Relaxed structures: amorphous SiO2/HfO2 with an oxide layer of 75% Ga and 25% Zr

Each slab has the added oxide between SiO2 below and HfO2 above. Learned potentials melted, quenched and relaxed it. DFT then relaxed only its middle, for up to 12 steps.

A slab (Ga6Hf24O109Si24Zr2), relaxed in r2SCAN:
165
Lattice="10.5 0 0 0 10.5 0 0 0 29" pbc="T T F"
O 7.487 4.775 5.344
O 4.785 4.361 5.453
O 6.222 2.207 5.616
O 2.153 3.563 5.813
O 9.976 4.324 5.777
O 9.567 6.902 5.809
Si 6.265 3.812 5.902
O 1.538 8.068 6.029
O 0.274 1.742 6.103
Si 8.825 5.439 6.107
O 9.984 9.557 6.198
O 6.051 10.086 6.176
O 8.296 1.01 6.27
Si 0.625 3.317 6.347
Si 3.409 4.463 6.336
O 2.889 5.972 6.358
O 4.306 8.141 6.433
Si 10.488 8.053 6.547
Si 6.728 1.001 6.6
Si 9.77 0.587 6.691
Si 2.859 7.511 6.798
Si 5.507 8.925 7.179
O 6.395 3.799 7.523
O 8.242 5.737 7.593
O 6.797 7.999 7.617
O 0.604 3.731 7.902
O 3.838 4.085 7.87
O 6.477 1.127 8.228
O 0.049 7.833 8.199
O 9.853 0.628 8.297
Si 7.15 6.618 8.41
O 2.609 7.785 8.381
Si 5.287 4.387 8.532
O 4.895 9.647 8.498
O 5.663 5.964 8.598
Si 1.3 8.332 9.106
O 1.499 9.949 9.138
Si 5.502 0.433 9.303
Si 0.633 3.566 9.51
Si 0.32 0.47 9.582
O 4.265 1.354 9.856
O 9.579 3.772 9.927
O 7.804 6.75 9.851
O 0.918 1.941 9.965
O 5.169 3.802 10.033
O 1.605 4.67 10.18
O 6.57 0.285 10.53
O 0.92 7.852 10.616
O 10.106 10.129 10.849
Si 4.436 2.624 10.889
Si 7.944 6.523 11.432
Si 9.215 3.648 11.5
Si 10.276 8.62 11.498
O 8.139 2.411 11.605
Si 6.919 1.339 11.73
O 3.072 3.094 11.685
Ga 2.505 5.037 11.738
O 8.966 7.746 11.791
O 8.559 5.089 11.898
O 3.977 6.072 11.889
O 5.53 2.161 11.987
O 6.531 6.717 12.136
O 0.134 3.444 12.285
Ga 1.49 2.271 12.747
Si 5.187 6.279 12.949
O 7.197 0.369 12.982
O 0.388 8.667 13.035
O 2.404 0.588 13.183
O 1.682 5.613 13.412
O 10.375 1.186 13.457
O 5.437 4.887 13.774
O 4.987 7.522 14.027
Ga 0.912 10.233 14.021
Ga 0.986 7.157 14.18
O 2.543 2.862 14.322
Ga 3.685 1.358 14.383
Si 6.867 0.713 14.524
O 5.466 1.533 14.646
Si 9.797 1.734 14.94
O 8.163 1.608 15.039
O 1.612 8.781 15.033
O 10.434 3.176 15.269
Zr 1.588 4.396 15.345
O 6.81 9.835 15.371
Ga 5.41 4.988 15.559
O 0.45 6.149 15.63
O 3.39 0.154 15.838
O 0.092 0.54 15.786
O 6.73 6.4 15.84
Zr 5.703 8.156 15.77
O 3.572 5.189 15.969
Si 2.654 9.226 16.177
O 3.706 8.056 16.357
O 5.785 4.438 17.341
O 1.552 4.45 17.437
O 5.419 1.789 17.643
O 8.892 7.211 17.581
O 1.92 9.663 17.571
O 5.484 9.726 17.637
O 1.931 1.746 17.721
O 8.88 1.89 17.666
O 8.885 4.676 17.676
O 8.853 9.927 17.736
Hf 3.545 6.104 17.834
O 1.8 7.03 17.786
O 5.395 7.033 17.769
Hf 0.064 0.736 17.923
Hf 0.022 6.002 17.876
Hf 7.26 5.986 17.899
Hf 7.179 0.684 18.014
Hf 3.716 0.774 18.035
Hf 1.852 3.297 19.134
Hf 5.455 3.338 19.084
Hf 8.895 3.332 19.164
Hf 5.386 8.519 19.249
Hf 8.878 8.563 19.182
Hf 1.819 8.468 19.28
O 0.132 2.212 19.404
O 7.14 2.193 19.423
O 3.686 2.276 19.415
O 3.642 4.772 19.377
O 7.167 7.454 19.414
O 0.065 7.422 19.463
O 3.609 7.503 19.461
O 7.085 4.742 19.599
O 0.173 4.755 19.6
O 0.224 9.987 19.581
O 3.643 10.033 19.615
O 7.108 10.01 19.656
O 1.891 3.632 21.29
O 5.394 3.629 21.288
O 8.889 3.631 21.287
O 1.896 8.882 21.294
O 5.389 8.88 21.288
O 8.89 8.88 21.29
O 1.891 0.909 21.486
O 5.389 0.908 21.487
O 8.891 0.907 21.484
O 1.892 6.16 21.484
O 5.392 6.157 21.482
O 8.892 6.159 21.485
Hf 0.141 5.047 21.772
Hf 3.641 5.045 21.77
Hf 7.14 5.045 21.771
Hf 0.141 10.296 21.775
Hf 3.64 10.295 21.776
Hf 7.139 10.295 21.772
Hf 1.891 2.382 22.874
Hf 5.391 2.383 22.875
Hf 8.89 2.383 22.872
Hf 1.893 7.631 22.876
Hf 5.392 7.632 22.872
Hf 8.892 7.632 22.875
O 0.138 3.679 23.245
O 3.642 3.678 23.246
O 7.141 3.679 23.248
O 0.14 8.928 23.25
O 7.138 8.928 23.247
O 0.14 1.238 23.299
O 3.639 1.236 23.301
O 7.141 1.237 23.297
O 0.142 6.486 23.299
O 3.643 6.484 23.297
O 7.142 6.486 23.296
O 3.644 8.927 23.252

A slab (Ga6Hf24O109Si24Zr2), relaxed in r2SCAN:
165
Lattice="10.5 0 0 0 10.5 0 0 0 29" pbc="T T F"
O 8.751 1.072 5.481
O 0.899 1.515 5.597
O 9.747 3.645 5.688
O 7.981 8.925 5.758
O 6.188 0.344 5.958
O 3.649 1.097 6.012
O 9.071 6.394 5.965
Si 9.928 2.061 6.068
Si 7.746 10.481 6.198
O 7.373 4.471 6.337
Si 8.949 4.845 6.47
Si 2.13 1.106 6.596
Si 8.864 7.868 6.639
O 10.311 8.581 6.719
Si 5.07 1.144 6.811
O 5.533 2.681 6.977
O 1.906 10.106 7.172
Si 6.373 3.944 7.487
O 9.815 1.931 7.697
O 2.064 2.247 7.729
O 8.029 0.079 7.803
O 5.334 5.141 7.828
Si 0.784 9.171 7.856
O 9.45 4.824 8.027
O 8.181 7.773 8.124
O 4.922 0.519 8.311
O 1.421 7.861 8.541
Si 9.256 0.728 8.636
O 7.304 3.575 8.781
O 10.433 10.126 8.868
O 3.167 4.187 8.978
Si 4.35 5.271 9.097
Si 2.384 2.801 9.193
O 3.718 6.763 9.176
Si 8.483 4.545 9.316
Si 2.67 7.899 9.644
O 3.312 9.387 9.601
Si 4.114 0.289 9.697
Si 8.171 7.406 9.677
O 7.736 5.866 9.809
O 3.218 1.625 9.909
O 0.978 2.997 9.908
O 9.164 1.422 10.088
O 9.616 7.647 10.346
O 6.973 8.2 10.442
O 9.221 3.949 10.6
O 5.028 5.075 10.559
Si 10.122 2.61 10.688
O 4.994 0.239 11.07
O 2.242 7.67 11.234
O 5.57 2.721 11.572
Si 5.282 4.29 11.918
Ga 9.722 8.094 12.067
Si 6.79 8.179 12.05
Si 4.874 1.369 12.24
O 0.126 2.368 12.168
O 6.925 9.71 12.524
O 9.611 9.832 12.457
O 3.309 1.573 12.581
O 6.701 4.69 12.648
O 8.178 1.542 12.704
O 5.651 7.316 12.755
O 8.107 7.389 12.759
Si 2.224 7.639 12.862
Si 8.267 10.478 13.022
O 4.183 4.296 13.129
O 0.562 7.462 13.214
Ga 2.95 2.975 13.588
O 2.81 6.385 13.634
O 2.825 8.996 13.565
O 5.659 1.371 13.683
Si 0.031 2.783 13.714
Hf 7.115 2.815 13.743
O 1.357 3.705 13.997
O 9.243 3.713 14.096
Zr 6.812 6.2 14.114
O 0.047 1.354 14.505
O 8.147 10.244 14.674
Ga 10.452 6.872 14.912
Si 3.437 9.493 14.994
O 6.821 4.416 15.139
O 3.125 0.581 15.177
O 8.714 6.223 15.172
O 5.05 6.444 15.233
Hf 3.244 5.475 15.323
O 5.037 9.293 15.306
O 7.844 2.163 15.515
O 3.418 3.21 15.525
Ga 6.619 10.134 15.76
O 1.428 6.29 15.933
Zr 9.379 0.884 16.01
O 10.201 8.319 16.07
Si 3.69 1.724 16.195
Hf 8.577 4.057 16.153
O 2.924 8.539 16.214
O 7.084 8.341 16.325
O 5.26 1.551 16.517
O 10.106 2.713 16.668
Hf 5.228 7.614 16.951
Ga 1.371 7.937 17.107
O 7.398 0.379 17.309
O 3.73 6.089 17.311
Hf 8.691 7.314 17.326
O 9.547 5.401 17.351
O 10.492 0.301 17.647
O 2.936 1.382 17.612
O 6.791 6.346 17.626
O 7.409 3.497 17.911
Ga 5.952 2.314 18.045
Hf 0.862 2.279 18.238
O 1.943 3.98 18.26
O 0.033 7.572 18.43
O 4.997 9.13 18.379
O 1.944 9.108 18.632
O 5.047 3.749 18.837
O 8.44 8.705 18.842
Hf 3.402 10.378 19.04
Hf 6.802 5.05 19.149
Hf 3.467 5.071 19.067
Hf 0.049 5.225 19.138
Hf 7.078 10.135 19.135
O 10.115 3.325 19.236
Hf 10.365 9.61 19.23
O 5.391 1.007 19.458
O 8.738 0.6 19.698
O 1.623 0.934 19.697
O 8.637 5.975 19.653
O 1.817 6.121 19.712
O 5.172 6.181 19.684
O 3.466 4.926 21.287
O 6.967 4.927 21.285
O 10.474 4.933 21.29
O 3.468 10.178 21.282
O 6.972 10.176 21.283
O 10.466 10.182 21.284
O 3.469 2.203 21.479
O 6.971 2.203 21.478
O 10.469 2.21 21.476
O 3.469 7.452 21.481
O 6.971 7.453 21.479
O 10.471 7.459 21.478
Hf 1.717 1.092 21.765
Hf 5.219 1.09 21.766
Hf 8.721 1.091 21.768
Hf 1.719 6.34 21.773
Hf 5.219 6.339 21.77
Hf 8.721 6.342 21.769
Hf 3.468 3.675 22.87
Hf 6.97 3.674 22.868
Hf 10.47 3.676 22.87
Hf 3.47 8.926 22.867
Hf 6.971 8.926 22.868
Hf 10.47 8.928 22.869
O 1.719 4.97 23.249
O 5.218 4.968 23.242
O 8.717 4.968 23.24
O 1.718 10.221 23.237
O 5.219 10.218 23.239
O 8.718 10.219 23.243
O 1.717 2.527 23.294
O 5.22 2.526 23.293
O 8.721 2.527 23.296
O 1.719 7.78 23.297
O 5.22 7.778 23.293
O 8.721 7.777 23.296

A slab (Ga6Hf24O109Si24Zr2), relaxed in r2SCAN:
165
Lattice="10.5 0 0 0 10.5 0 0 0 30" pbc="T T F"
O 8.5 3.417 5.496
O 6.526 1.433 6.014
Si 7.221 2.867 6.415
O 3.839 0.305 6.584
O 5.876 3.805 6.628
Si 9.366 3.855 6.885
Si 5.399 0.698 6.98
O 9.153 5.465 7.037
O 0.466 3.497 7.105
O 6.089 9.77 7.248
O 1.533 9.385 7.435
Si 2.679 0.043 7.731
O 3.312 3.668 7.728
O 8.234 2.994 7.767
O 7.688 7.738 7.826
Si 4.943 3.433 7.939
O 1.906 1.447 7.963
Si 1.785 3.06 8.03
O 5.182 1.82 8.171
Si 8.811 6.591 8.158
O 10.291 7.312 8.351
Si 6.584 8.789 8.415
Si 1.046 8.331 8.614
O 5.242 8.067 9.038
O 5.672 4.279 9.118
O 2.461 7.602 9.057
O 3.459 9.999 9.077
O 8.081 5.749 9.356
O 1.367 3.552 9.527
O 7.314 9.8 9.464
Si 3.756 8.474 9.609
O 0.505 9.265 9.828
Si 6.917 4.805 10.079
O 7.683 3.561 10.692
Si 1.474 3.54 11.135
Si 7.584 9.906 11.093
O 3.651 8.554 11.237
O 6.198 5.657 11.316
Si 0.124 9.155 11.346
O 9.162 9.781 11.529
O 6.97 0.759 11.597
O 1.402 5.111 11.571
O 0.169 7.552 11.594
O 0.207 2.724 11.707
O 2.846 2.892 11.761
Ga 7.181 2.463 12.001
O 6.835 8.72 11.968
O 1.401 9.934 11.997
O 3.833 0.469 12.307
Si 2.958 9.601 12.275
Si 0.53 6.196 12.36
O 5.382 2.828 12.504
Si 3.969 2.067 12.603
O 9.607 5.531 12.792
Ga 5.716 5.497 12.998
Si 10.088 2.52 13.189
O 8.501 2.75 13.269
Si 6.875 8.352 13.54
O 10.416 1.037 13.708
O 1.371 6.694 13.662
O 8.262 7.522 13.827
O 2.873 8.895 13.764
O 5.773 7.174 13.925
Si 8.736 6.016 14.054
O 0.525 3.49 14.175
O 0.164 9.058 14.232
O 3.633 2.065 14.271
O 7.389 4.978 14.25
O 4.639 4.995 14.384
Si 1.51 8.158 14.366
O 6.651 9.588 14.567
Si 0.153 0.046 14.94
O 9.512 5.734 15.419
O 6.182 2.858 15.512
O 1.62 0.198 15.597
Ga 3.283 0.706 15.583
Hf 4.353 3.515 15.619
Si 7.451 3.849 15.557
O 8.804 3.054 15.939
Hf 0.067 4.154 15.91
O 1.614 7.855 15.921
O 9.609 0.265 16.134
Zr 5.737 6.446 16.104
O 7.084 7.765 16.542
O 4.332 7.688 16.568
Zr 6.48 9.623 16.579
O 4.518 10.43 16.695
O 3.123 2.259 16.751
O 7.139 4.905 16.77
O 4.07 5.055 16.949
O 1.252 5.247 17.054
Hf 2.644 6.85 17.15
Ga 9.159 1.587 17.337
O 0.535 2.575 17.34
O 7.602 0.388 17.73
Si 2.013 2.199 17.968
O 8.73 3.099 18.523
O 2.037 0.647 18.555
O 5.826 6.161 18.625
O 2.349 8.516 18.564
O 5.776 9.013 18.644
O 5.868 3.546 18.771
O 9.452 5.729 18.819
Hf 3.99 9.977 18.77
O 2.434 3.448 18.903
Hf 7.54 4.87 18.898
O 9.555 8.784 18.864
O 2.528 5.994 19.034
Ga 0.643 9.87 19.099
O 9.87 0.792 19.208
Hf 4.264 4.812 19.229
Hf 0.777 4.893 19.183
Ga 8.161 10.156 19.382
O 4.604 1.067 19.605
Hf 5.915 7.617 20.2
Hf 9.369 7.369 20.292
O 7.551 1.116 20.443
Hf 5.863 2.316 20.374
Hf 9.201 2.389 20.372
O 7.584 6.402 20.365
Hf 2.472 7.529 20.44
O 0.302 3.632 20.64
O 0.677 6.419 20.563
O 4.282 6.435 20.602
O 4.059 8.982 20.644
O 7.684 8.894 20.707
O 4.383 3.714 20.847
O 7.648 3.74 20.752
O 0.865 9.037 20.756
O 2.404 2.533 22.445
O 5.901 2.536 22.448
O 9.407 2.54 22.443
O 2.406 7.784 22.436
O 5.905 7.788 22.44
O 9.405 7.79 22.444
O 2.405 5.058 22.632
O 5.907 5.063 22.635
O 9.404 5.067 22.641
O 2.407 10.311 22.638
O 5.907 10.315 22.633
O 9.407 10.316 22.63
Hf 0.652 3.948 22.927
Hf 4.155 3.943 22.926
Hf 7.656 3.95 22.928
Hf 0.655 9.198 22.922
Hf 4.157 9.197 22.922
Hf 7.657 9.199 22.923
Hf 2.406 1.281 24.029
Hf 5.907 1.281 24.028
Hf 9.407 1.283 24.025
Hf 2.406 6.532 24.02
Hf 5.906 6.534 24.023
Hf 9.406 6.537 24.029
O 0.652 2.575 24.401
O 4.151 2.576 24.405
O 7.658 2.575 24.399
O 4.156 5.385 24.446
O 0.658 7.827 24.395
O 4.155 7.826 24.394
O 7.655 7.829 24.396
O 0.654 0.133 24.451
O 4.159 0.134 24.45
O 7.657 0.133 24.451
O 0.658 5.386 24.452
O 7.653 5.387 24.457

A slab (Ga6Hf24O109Si24Zr2), relaxed in r2SCAN:
165
Lattice="10.5 0 0 0 10.5 0 0 0 29" pbc="T T F"
O 1.021 2.878 5.474
O 8.848 3.365 5.454
O 9.662 0.844 5.604
O 3.728 3.622 5.639
O 8.934 8.699 5.601
O 1.872 5.429 5.661
O 8.555 5.945 5.683
O 5.6 1.878 5.942
O 6.349 4.383 5.936
Si 10.038 2.383 5.994
Si 2.183 3.877 6.069
Si 7.954 4.515 6.2
O 3.03 7.819 6.288
Si 8.817 10.15 6.336
Si 5.149 3.364 6.387
Si 9.135 7.288 6.403
O 4.617 9.996 6.456
O 7.244 10.468 6.453
Si 1.817 6.752 6.616
O 0.26 7.228 6.58
Si 5.798 0.552 6.832
Si 4.233 8.568 7.123
O 5.679 7.827 7.318
O 10.024 2.492 7.621
O 2.139 3.711 7.69
O 8.171 4.303 7.815
O 8.223 7.359 7.761
O 9.385 9.998 7.837
O 4.959 3.397 8.015
O 2.187 6.271 8.127
O 5.723 0.973 8.415
Si 6.803 7.678 8.487
Si 9.48 3.697 8.563
O 3.749 8.803 8.637
O 1.15 9.013 8.634
O 0.044 4.913 8.666
Si 1.66 4.864 8.722
Si 10.202 9.527 9.118
Si 5.309 2.339 9.195
O 6.49 6.469 9.576
Si 2.453 8.796 9.563
O 6.769 8.795 9.711
O 9.23 3.155 10.04
O 9.601 8.296 9.987
O 6.479 2.998 10.108
O 10.346 0.282 10.158
O 2.14 4.55 10.223
O 4.104 2.038 10.262
O 2.167 7.481 10.473
O 2.65 9.996 10.616
Si 6.545 7.551 10.831
Si 9.381 3.26 11.64
Si 6.399 3.615 11.609
Si 9.321 8.138 11.581
O 5.582 4.987 11.741
Si 10.146 0.373 11.774
Si 1.84 4.38 11.817
O 7.905 7.377 11.759
O 5.291 7.626 11.826
Si 4.023 2.107 11.888
O 0.238 4.116 11.963
Si 1.745 7.347 12.021
O 9.511 1.77 12.225
O 7.923 3.794 12.189
O 0.134 7.372 12.219
O 9.2 9.633 12.194
Si 2.502 10.112 12.22
O 2.938 3.274 12.304
O 1.061 0.248 12.541
O 5.491 2.523 12.468
O 2.352 5.864 12.467
O 3.617 0.718 12.63
O 2.518 8.561 12.812
Zr 4.847 6.162 13.174
O 6.357 0.007 13.993
O 1.498 3.942 14.373
O 5.899 4.763 14.378
O 5.825 7.286 14.539
O 8.85 8.377 14.63
O 9.123 4.091 14.733
Ga 7.377 3.892 14.883
Zr 7.008 8.903 14.872
Ga 3.132 4.058 15.037
O 3.747 5.767 15.051
Hf 5.466 0.985 15.495
O 1.162 9.336 15.475
O 4.106 10.026 15.492
Ga 10.339 8.092 15.605
O 3.877 2.571 15.684
O 7.132 2.307 15.806
Hf 0.216 4.474 15.757
O 0.517 6.429 15.883
Hf 5.621 5.992 16.205
O 6.813 10.112 16.499
O 7.161 4.753 16.702
Hf 2.603 9.672 16.657
O 10.468 2.781 17.127
O 7.009 7.442 17.066
O 2.012 4.417 17.227
O 4.45 7.507 17.187
O 9.542 8.414 17.347
Hf 8.335 2.926 17.442
O 4.769 1.207 17.511
O 4.526 4.718 17.589
O 9.404 4.842 17.593
O 1.973 0.815 17.651
Ga 8.253 9.713 17.685
O 8.87 0.945 17.761
Hf 3.196 2.601 17.795
Hf 2.92 6.262 17.884
O 1.987 8.182 17.913
Ga 8.093 6.154 17.98
Hf 0.206 1.24 18.773
O 6.825 2.774 18.816
Hf 0.44 4.319 18.94
Hf 5.577 7.928 18.904
Hf 0.244 7.942 18.977
Hf 5.834 0.793 19.093
Ga 5.668 4.296 19.135
O 6.557 5.988 19.073
O 7.013 9.584 19.068
O 1.649 2.748 19.224
O 1.357 6.115 19.155
O 9.489 2.85 19.445
O 9.3 6.562 19.408
O 4.471 9.736 19.385
O 10.084 9.842 19.404
O 4.321 2.814 19.457
O 4.054 6.543 19.492
O 0.185 1.058 21.063
O 5.437 1.061 21.083
O 0.185 4.553 21.067
O 5.435 4.559 21.082
O 0.185 8.059 21.065
O 5.438 8.055 21.081
O 2.909 1.057 21.27
O 8.156 1.054 21.267
O 2.911 4.553 21.273
O 8.156 4.556 21.26
O 2.912 8.058 21.272
O 8.157 8.054 21.257
Hf 9.274 2.805 21.545
Hf 9.276 6.305 21.545
Hf 9.274 9.805 21.544
Hf 4.027 2.805 21.568
Hf 4.028 6.306 21.566
Hf 4.026 9.808 21.565
Hf 1.433 1.055 22.653
Hf 6.692 1.053 22.664
Hf 1.437 4.552 22.655
Hf 6.693 4.554 22.662
Hf 1.437 8.056 22.653
Hf 6.694 8.052 22.66
O 0.142 2.804 23.02
O 5.398 2.809 23.042
O 0.144 6.306 23.019
O 5.397 6.306 23.041
O 0.141 9.81 23.019
O 5.397 9.808 23.037
O 2.585 2.802 23.089
O 7.841 2.806 23.078
O 2.583 6.305 23.082
O 7.841 6.305 23.076
O 2.582 9.805 23.086
O 7.84 9.799 23.078

A slab (Ga6Hf24O109Si24Zr2), relaxed in r2SCAN:
165
Lattice="10.5 0 0 0 10.5 0 0 0 29" pbc="T T F"
O 0.058 4.29 5.375
O 0.013 8.662 5.367
O 8.322 10.027 5.445
O 9.067 2.102 5.483
O 1.52 6.485 5.617
O 8.272 7.332 5.64
O 2.605 4.09 5.74
O 2.578 8.879 5.706
O 6.614 1.457 5.764
O 8.034 4.657 5.837
Si 9.26 3.594 6.044
Si 9.034 8.709 6.016
Si 8.101 0.973 6.119
Si 1.323 4.971 6.114
Si 1.286 8.006 6.095
O 4.821 10.1 6.13
O 4.25 2.17 6.224
O 4.728 7.453 6.261
Si 5.319 1.043 6.62
O 4.949 4.838 6.562
Si 8.076 6.075 6.644
Si 3.943 8.838 6.557
Si 3.852 3.66 6.652
Si 5.199 6.271 7.267
O 6.773 6.34 7.528
O 9.126 8.83 7.641
O 8.233 0.871 7.742
O 9.481 3.463 7.661
O 1.112 4.947 7.742
O 9.29 6.03 7.725
O 1.049 8.034 7.707
O 3.565 8.89 8.136
O 5.707 0.946 8.21
O 3.523 3.583 8.212
Si 10.117 4.784 8.365
Si 10.39 8.672 8.643
O 4.507 6.543 8.714
O 0.206 10.216 8.937
Si 7.152 0.854 8.961
O 1.491 1.993 8.989
Si 4.02 7.936 9.342
Si 2.905 2.796 9.507
O 7.428 10.066 9.839
Si 0.667 0.914 9.868
O 7.143 2.244 9.857
O 10.034 4.503 9.945
O 9.912 7.849 9.967
O 5.31 8.501 10.091
O 3.937 1.759 10.195
O 2.749 7.777 10.308
O 9.971 1.812 10.501
O 2.617 3.883 10.709
O 6.623 4.795 10.902
Si 6.446 9.289 10.874
O 1.434 0.138 11.072
Si 7.048 3.254 11.112
Si 9.923 3.328 11.08
Si 9.16 7.898 11.423
O 7.498 8.161 11.457
Ga 4.728 1.306 11.737
O 8.502 3.382 11.855
O 1.665 6.017 11.917
Si 2.614 7.319 11.851
O 5.766 10.323 11.862
Si 1.933 4.416 12.086
O 9.053 6.447 12.147
O 0.531 3.61 12.194
Ga 7.317 5.887 12.197
O 9.922 9.113 12.196
O 6.176 2.517 12.312
Si 0.911 9.782 12.342
O 4.077 7.065 12.462
O 1.897 8.537 12.662
O 3.857 1.192 13.303
O 1.022 0.335 13.53
O 2.637 4.239 13.538
O 6.329 5.726 13.733
O 8.121 0.457 13.783
Ga 7.247 1.982 13.847
O 6.157 8.632 14.154
Zr 4.748 7.37 14.296
O 8.011 3.42 14.771
Ga 7.594 9.552 14.75
Ga 1.875 5.093 14.968
O 2.697 6.775 15.043
Zr 4.211 0.671 15.062
Si 0.887 0.796 15.054
O 10.351 2.006 15.092
O 3.705 9.197 15.056
O 5.823 2.181 15.17
O 10.476 5.085 15.194
O 8.707 8.192 15.284
Hf 6.406 4.538 15.461
O 2.331 1.376 15.677
O 0.655 9.915 15.88
O 5.247 6.211 16.012
Hf 2.04 8.489 16.042
Hf 9.573 3.409 16.179
Hf 9.439 6.674 16.169
O 6.657 10.472 16.262
O 7.984 5.219 16.536
O 2.21 4.266 16.652
O 0.81 7.066 16.86
O 5.707 3.75 17.191
O 4.277 1.231 17.266
Hf 6.308 1.887 17.291
O 8.341 2.138 17.419
O 0.462 2.131 17.615
Hf 2.416 2.373 17.682
O 2.881 8.987 17.702
O 10.027 4.718 17.884
Hf 4.969 6.66 17.931
Ga 6.972 9.582 17.852
O 5.454 8.589 18.01
O 8.88 7.253 18.073
Hf 1.48 5.493 18.207
O 8.73 9.87 18.22
O 3.239 6.245 18.677
Hf 9.661 1.144 18.804
Hf 4.033 10.136 18.764
Hf 8.28 5.358 18.862
O 6.509 6.163 18.884
O 6.125 0.408 19.007
O 2.661 1.046 19.238
O 2.086 3.771 19.214
Hf 9.87 8.485 19.327
O 0.44 10.137 19.396
O 7.447 3.687 19.532
O 0.817 7.078 19.501
O 8.407 1.192 20.412
O 0.323 1.863 20.56
O 3.401 9.453 20.59
O 0.137 5.014 20.776
O 8.389 6.111 20.808
O 4.972 5.325 20.924
O 8.561 8.941 20.863
O 5.876 8.699 21.005
Hf 1.765 0.148 21.205
Hf 1.479 3.494 21.169
Hf 6.464 3.806 21.19
Hf 6.906 0.045 21.272
O 5.769 1.884 21.345
Hf 1.371 6.755 21.427
O 0.913 8.724 21.541
O 2.792 2.044 21.696
Hf 7.043 7.228 21.952
Hf 9.463 1.73 22.115
O 8.097 3.225 22.237
O 2.408 4.95 22.175
Hf 9.252 5.037 22.332
Hf 4.251 8.864 22.408
O 6.974 5.301 22.639
O 2.955 7.278 22.634
Hf 9.636 9.008 22.574
O 0.284 0.28 22.726
Hf 4.262 5.538 22.739
O 8.286 0.186 22.781
Hf 4.378 1.635 22.778
O 0.059 3.418 22.758
O 10.335 6.697 22.818
O 3.056 10.427 22.938
O 5.57 10.445 22.898
O 5.34 7.251 23.172
O 4.709 3.585 23.253
O 8.102 7.986 23.345
